Relaxed structures from a DFT study of atomic H adsorbed on bare TaC(100)

They can include metastable forms and reference structures, such as a clean host or a free molecule. Learned potentials proposed many of the starting structures, and made any amorphous part.

A slab (C52HTa52), relaxed in r2SCAN+rVV10 with the first 52 atoms held:
105
Lattice="11.3545 0 0 0 11.3545 0 0 0 24" pbc="T T F"
C 0 0 5
Ta 2.184 0.437 5
C 4.367 0.873 5
Ta 6.551 1.31 5
C 8.734 1.747 5
Ta 10.918 2.184 5
C 1.747 2.62 5
Ta 3.93 3.057 5
C 6.114 3.494 5
Ta 8.298 3.93 5
C 10.481 4.367 5
Ta 1.31 4.804 5
C 3.494 5.241 5
Ta 5.677 5.677 5
C 7.861 6.114 5
Ta 10.044 6.551 5
C 0.873 6.987 5
Ta 3.057 7.424 5
C 5.241 7.861 5
Ta 7.424 8.298 5
C 9.608 8.734 5
Ta 0.437 9.171 5
C 2.62 9.608 5
Ta 4.804 10.044 5
C 6.987 10.481 5
Ta 9.171 10.918 5
Ta 0 0 7.227
C 2.184 0.437 7.227
Ta 4.367 0.873 7.227
C 6.551 1.31 7.227
Ta 8.734 1.747 7.227
C 10.918 2.184 7.227
Ta 1.747 2.62 7.227
C 3.93 3.057 7.227
Ta 6.114 3.494 7.227
C 8.298 3.93 7.227
Ta 10.481 4.367 7.227
C 1.31 4.804 7.227
Ta 3.494 5.241 7.227
C 5.677 5.677 7.227
Ta 7.861 6.114 7.227
C 10.044 6.551 7.227
Ta 0.873 6.987 7.227
C 3.057 7.424 7.227
Ta 5.241 7.861 7.227
C 7.424 8.298 7.227
Ta 9.608 8.734 7.227
C 0.437 9.171 7.227
Ta 2.62 9.608 7.227
C 4.804 10.044 7.227
Ta 6.987 10.481 7.227
C 9.171 10.918 7.227
Ta 2.184 0.437 9.388
Ta 6.549 1.319 9.384
Ta 10.921 2.179 9.39
Ta 3.926 3.054 9.39
Ta 8.287 3.981 9.407
Ta 1.302 4.802 9.384
Ta 5.728 5.688 9.407
C 7.861 6.114 9.45
Ta 9.994 6.54 9.407
Ta 3.066 7.426 9.383
Ta 7.434 8.247 9.407
Ta 0.442 9.174 9.39
Ta 4.801 10.049 9.39
Ta 9.173 10.91 9.384
C 11.352 -0.001 9.476
C 4.369 0.874 9.476
C 8.732 1.754 9.474
C 1.746 2.623 9.476
C 6.112 3.496 9.48
C 10.48 4.365 9.48
C 3.501 5.243 9.474
C 0.867 6.986 9.474
C 5.242 7.863 9.48
C 9.61 8.733 9.48
C 2.621 9.606 9.476
C 6.99 10.475 9.474
Ta 11.353 0.003 11.539
Ta 4.369 0.871 11.539
Ta 8.733 1.746 11.532
Ta 1.75 2.622 11.539
Ta 6.109 3.49 11.545
Ta 10.485 4.362 11.545
Ta 3.492 5.243 11.532
Ta 0.876 6.986 11.532
Ta 5.237 7.867 11.545
Ta 9.613 8.738 11.545
Ta 2.618 9.607 11.539
Ta 6.99 10.483 11.532
C 2.184 0.437 11.717
C 6.551 1.311 11.713
C 10.917 2.182 11.716
C 3.929 3.058 11.716
C 8.3 3.919 11.702
C 1.31 4.804 11.713
C 5.666 5.675 11.702
Ta 7.861 6.114 11.727
C 10.057 6.553 11.703
C 3.058 7.424 11.713
C 7.422 8.31 11.703
C 0.439 9.17 11.716
C 4.805 10.047 11.716
C 9.171 10.918 11.713
H 7.861 6.115 13.537

A slab (C52HTa52), relaxed in rev-vdW-DF2 with the first 52 atoms held:
105
Lattice="11.3795 0 0 0 11.3795 0 0 0 24.0528" pbc="T T F"
C 0 0 5.011
Ta 2.189 0.438 5.011
C 4.377 0.875 5.011
Ta 6.565 1.313 5.011
C 8.753 1.751 5.011
Ta 10.942 2.189 5.011
C 1.751 2.626 5.011
Ta 3.939 3.064 5.011
C 6.128 3.502 5.011
Ta 8.316 3.939 5.011
C 10.504 4.377 5.011
Ta 1.313 4.815 5.011
C 3.502 5.253 5.011
Ta 5.69 5.69 5.011
C 7.878 6.128 5.011
Ta 10.066 6.565 5.011
C 0.875 7.002 5.011
Ta 3.064 7.44 5.011
C 5.253 7.878 5.011
Ta 7.44 8.316 5.011
C 9.629 8.753 5.011
Ta 0.438 9.191 5.011
C 2.626 9.629 5.011
Ta 4.815 10.066 5.011
C 7.002 10.504 5.011
Ta 9.191 10.942 5.011
Ta 0 0 7.243
C 2.189 0.438 7.243
Ta 4.377 0.875 7.243
C 6.565 1.313 7.243
Ta 8.753 1.751 7.243
C 10.942 2.189 7.243
Ta 1.751 2.626 7.243
C 3.939 3.064 7.243
Ta 6.128 3.502 7.243
C 8.316 3.939 7.243
Ta 10.504 4.377 7.243
C 1.313 4.815 7.243
Ta 3.502 5.253 7.243
C 5.69 5.69 7.243
Ta 7.878 6.128 7.243
C 10.066 6.565 7.243
Ta 0.875 7.002 7.243
C 3.064 7.44 7.243
Ta 5.253 7.878 7.243
C 7.44 8.316 7.243
Ta 9.629 8.753 7.243
C 0.438 9.191 7.243
Ta 2.626 9.629 7.243
C 4.815 10.066 7.243
Ta 7.002 10.504 7.243
C 9.191 10.942 7.243
Ta 2.187 0.445 9.408
Ta 6.567 1.309 9.413
Ta 10.937 2.186 9.413
Ta 3.93 3.11 9.429
Ta 8.309 3.938 9.408
Ta 1.359 4.824 9.43
Ta 5.644 5.68 9.429
Ta 10.073 6.566 9.408
Ta 3.073 7.394 9.43
Ta 7.444 8.318 9.413
Ta 0.436 9.195 9.413
Ta 4.815 10.06 9.408
Ta 9.191 10.942 9.412
C 0.002 0.001 9.496
C 4.375 0.882 9.494
C 8.752 1.752 9.496
C 1.749 2.627 9.501
C 6.126 3.499 9.501
C 10.511 4.379 9.494
C 3.502 5.252 9.468
C 7.871 6.125 9.494
C 0.877 7.005 9.501
C 5.254 7.877 9.501
C 9.63 8.752 9.496
C 2.628 9.622 9.494
C 7.001 10.503 9.496
Ta 4.375 0.874 11.561
Ta 8.756 1.751 11.567
Ta 1.746 2.623 11.573
Ta 6.131 3.496 11.573
Ta 10.502 4.378 11.561
Ta 7.879 6.126 11.561
Ta 0.872 7.008 11.573
Ta 5.257 7.882 11.573
Ta 9.627 8.753 11.567
Ta 2.627 9.63 11.561
Ta 7.002 10.507 11.567
Ta 0.002 11.377 11.567
C 2.189 0.438 11.737
C 6.564 1.311 11.739
C 10.94 2.189 11.739
C 3.941 3.052 11.729
C 8.316 3.94 11.737
C 1.301 4.812 11.727
Ta 3.503 5.252 11.741
C 5.701 5.692 11.728
C 10.067 6.565 11.737
C 3.061 7.452 11.727
C 7.442 8.315 11.739
C 0.439 9.193 11.739
C 4.815 10.066 11.737
C 9.191 10.942 11.74
H 3.503 5.253 13.565

A slab (C52HTa52), relaxed in vdW-DF2 with the first 52 atoms held:
105
Lattice="11.6168 0 0 0 11.6168 0 0 0 24.5544" pbc="T T F"
C 0 0 5.115
Ta 2.235 0.447 5.115
C 4.468 0.893 5.115
Ta 6.702 1.34 5.115
C 8.936 1.787 5.115
Ta 11.17 2.235 5.115
C 1.787 2.68 5.115
Ta 4.021 3.128 5.115
C 6.255 3.575 5.115
Ta 8.49 4.021 5.115
C 10.723 4.468 5.115
Ta 1.34 4.915 5.115
C 3.575 5.362 5.115
Ta 5.808 5.808 5.115
C 8.043 6.255 5.115
Ta 10.276 6.702 5.115
C 0.893 7.148 5.115
Ta 3.128 7.596 5.115
C 5.362 8.043 5.115
Ta 7.596 8.49 5.115
C 9.83 8.936 5.115
Ta 0.447 9.383 5.115
C 2.68 9.83 5.115
Ta 4.915 10.276 5.115
C 7.148 10.723 5.115
Ta 9.383 11.17 5.115
Ta 0 0 7.394
C 2.235 0.447 7.394
Ta 4.468 0.893 7.394
C 6.702 1.34 7.394
Ta 8.936 1.787 7.394
C 11.17 2.235 7.394
Ta 1.787 2.68 7.394
C 4.021 3.128 7.394
Ta 6.255 3.575 7.394
C 8.49 4.021 7.394
Ta 10.723 4.468 7.394
C 1.34 4.915 7.394
Ta 3.575 5.362 7.394
C 5.808 5.808 7.394
Ta 8.043 6.255 7.394
C 10.276 6.702 7.394
Ta 0.893 7.148 7.394
C 3.128 7.596 7.394
Ta 5.362 8.043 7.394
C 7.596 8.49 7.394
Ta 9.83 8.936 7.394
C 0.447 9.383 7.394
Ta 2.68 9.83 7.394
C 4.915 10.276 7.394
Ta 7.148 10.723 7.394
C 9.383 11.17 7.394
Ta 2.233 0.455 9.591
Ta 6.707 1.332 9.598
Ta 11.161 2.229 9.598
Ta 4.008 3.193 9.62
Ta 8.482 4.021 9.591
Ta 1.406 4.929 9.621
Ta 5.743 5.794 9.62
Ta 10.284 6.702 9.591
Ta 3.142 7.53 9.621
Ta 7.604 8.494 9.598
Ta 0.443 9.391 9.598
Ta 4.915 10.27 9.591
Ta 9.383 11.17 9.597
C 0.003 0.001 9.717
C 4.465 0.901 9.712
C 8.934 1.79 9.717
C 1.784 2.681 9.721
C 6.255 3.57 9.721
C 10.731 4.47 9.712
C 3.575 5.361 9.674
C 8.034 6.253 9.712
C 0.895 7.153 9.721
C 5.366 8.042 9.721
C 9.831 8.933 9.717
C 2.683 9.822 9.712
C 7.146 10.722 9.717
Ta 4.465 0.891 11.806
Ta 8.941 1.789 11.817
Ta 1.779 2.674 11.821
Ta 6.261 3.566 11.821
Ta 10.72 4.471 11.806
Ta 8.044 6.252 11.806
Ta 0.887 7.157 11.821
Ta 5.37 8.049 11.821
Ta 9.824 8.934 11.817
Ta 2.684 9.832 11.806
Ta 7.147 10.729 11.817
Ta 0.003 11.611 11.817
C 2.235 0.448 11.981
C 6.701 1.339 11.983
C 11.169 2.235 11.983
C 4.023 3.118 11.973
C 8.488 4.022 11.981
C 1.331 4.913 11.971
Ta 3.576 5.361 12.045
C 5.817 5.81 11.972
C 10.277 6.702 11.981
C 3.126 7.605 11.971
C 7.597 8.488 11.983
C 0.449 9.384 11.983
C 4.915 10.276 11.981
C 9.383 11.17 11.985
H 3.576 5.362 13.864

A slab (C52HTa52), relaxed in RPBE with the first 52 atoms held:
105
Lattice="11.4601 0 0 0 11.4601 0 0 0 24.2232" pbc="T T F"
C 0 0 5.047
Ta 2.204 0.441 5.047
C 4.408 0.881 5.047
Ta 6.612 1.322 5.047
C 8.815 1.763 5.047
Ta 11.02 2.204 5.047
C 1.763 2.644 5.047
Ta 3.966 3.085 5.047
C 6.171 3.526 5.047
Ta 8.375 3.966 5.047
C 10.579 4.408 5.047
Ta 1.322 4.849 5.047
C 3.526 5.29 5.047
Ta 5.73 5.73 5.047
C 7.934 6.171 5.047
Ta 10.137 6.612 5.047
C 0.881 7.052 5.047
Ta 3.085 7.493 5.047
C 5.29 7.934 5.047
Ta 7.493 8.375 5.047
C 9.697 8.815 5.047
Ta 0.441 9.256 5.047
C 2.644 9.697 5.047
Ta 4.849 10.137 5.047
C 7.052 10.579 5.047
Ta 9.256 11.02 5.047
Ta 0 0 7.294
C 2.204 0.441 7.294
Ta 4.408 0.881 7.294
C 6.612 1.322 7.294
Ta 8.815 1.763 7.294
C 11.02 2.204 7.294
Ta 1.763 2.644 7.294
C 3.966 3.085 7.294
Ta 6.171 3.526 7.294
C 8.375 3.966 7.294
Ta 10.579 4.408 7.294
C 1.322 4.849 7.294
Ta 3.526 5.29 7.294
C 5.73 5.73 7.294
Ta 7.934 6.171 7.294
C 10.137 6.612 7.294
Ta 0.881 7.052 7.294
C 3.085 7.493 7.294
Ta 5.29 7.934 7.294
C 7.493 8.375 7.294
Ta 9.697 8.815 7.294
C 0.441 9.256 7.294
Ta 2.644 9.697 7.294
C 4.849 10.137 7.294
Ta 7.052 10.579 7.294
C 9.256 11.02 7.294
Ta 2.202 0.449 9.476
Ta 6.614 1.319 9.481
Ta 11.015 2.201 9.481
Ta 3.957 3.135 9.498
Ta 8.367 3.965 9.476
Ta 1.371 4.859 9.499
C 3.526 5.289 9.533
Ta 5.681 5.719 9.498
Ta 10.146 6.613 9.476
Ta 3.096 7.444 9.499
Ta 7.497 8.377 9.481
Ta 0.439 9.26 9.481
Ta 4.85 10.13 9.476
Ta 9.256 11.02 9.479
C 0.002 0.001 9.558
C 4.405 0.888 9.556
C 8.815 1.765 9.558
C 1.762 2.647 9.563
C 6.169 3.524 9.563
C 10.585 4.41 9.556
C 7.927 6.169 9.556
C 0.884 7.054 9.563
C 5.291 7.932 9.563
C 9.698 8.813 9.558
C 2.647 9.69 9.556
C 7.05 10.578 9.558
Ta 4.406 0.88 11.636
Ta 8.819 1.764 11.642
Ta 1.757 2.641 11.649
Ta 6.174 3.52 11.649
Ta 10.576 4.41 11.636
Ta 7.935 6.169 11.636
Ta 0.877 7.058 11.649
Ta 5.295 7.938 11.649
Ta 9.694 8.815 11.642
Ta 2.646 9.699 11.636
Ta 7.051 10.582 11.642
Ta 0.002 11.457 11.642
C 2.204 0.441 11.828
C 6.611 1.32 11.831
C 11.018 2.204 11.831
C 3.969 3.072 11.82
C 8.374 3.967 11.828
C 1.309 4.846 11.818
Ta 3.527 5.289 11.832
C 5.743 5.732 11.819
C 10.138 6.612 11.828
C 3.083 7.507 11.818
C 7.495 8.374 11.831
C 0.442 9.258 11.831
C 4.849 10.137 11.828
C 9.256 11.02 11.832
H 3.527 5.29 13.658
